Relaxed crystal structures

NaMgP (P4/nmm), relaxed in r2SCAN+rVV10:
{"group": "P4/nmm", "origin": 2, "cell": {"a": 4.288, "c": 6.878}, "sites": [["Na", "2c", 0.25, 0.25, 0.3704], ["Mg", "2a", 0.75, 0.25, 0], ["P", "2c", 0.25, 0.25, 0.7887]]}
